Relaxed surfaces of Hf3ZrC2 (R-3m)

Miller indices refer to the conventional cell with roughly a = 6.5 Å, c = 16.0 Å. A slab's termination, or an adsorbate's site, needn't be the most stable one. Unless it was free, the lattice is the bulk crystal's, which may come from another functional.

A (02-21) slab (16 C, 24 Hf and 8 Zr atoms), relaxed in r2SCAN+rVV10 with the first 19 atoms held:
48
Lattice="6.5601 0 0 -3.28 10.8313 0 0 0 26.1427" pbc="T T F"
Zr 0 3.888 11.633
Hf -1.721 9.319 11.588
Hf 1.721 9.319 11.588
Hf 3.28 3.879 11.726
C 1.64 2.46 12.341
C 4.92 2.46 12.341
C 3.28 7.875 12.341
Hf 0 1.04 12.956
Zr 3.28 1.031 13.049
Hf -1.721 6.431 13.094
Hf 1.721 6.431 13.094
C 3.28 4.919 13.739
Hf 1.721 3.407 14.385
Hf 4.839 3.407 14.385
Zr 3.28 8.807 14.43
Hf 0 8.798 14.523
C 3.28 1.963 15.138
C -1.64 7.379 15.138
C 1.64 7.379 15.138
Hf -1.535 7.348 7.63
Hf 1.535 7.348 7.63
C 0 5.825 8.15
Zr 0 9.692 8.77
Hf 1.523 4.427 8.95
Hf 5.037 4.427 8.95
Hf 3.28 9.726 8.92
C 0 2.911 9.453
C -1.636 8.348 9.578
C 1.636 8.348 9.578
Hf 0 6.903 10.246
Hf 1.564 1.529 10.292
Hf 4.996 1.529 10.292
Zr 3.28 6.909 10.275
C 0 0.009 10.907
Hf 3.28 5.942 15.726
Hf 1.697 0.506 15.841
Hf 4.864 0.506 15.841
Zr 0 5.929 15.923
C 0 9.831 16.522
Hf 0 2.776 17.161
Zr 3.28 2.87 17.176
Hf -1.56 8.324 17.199
Hf 1.56 8.324 17.199
C 0 7.037 17.727
C 1.634 1.497 17.947
C 4.926 1.497 17.947
Zr 0 0.036 18.427
Hf 3.28 0.078 18.447
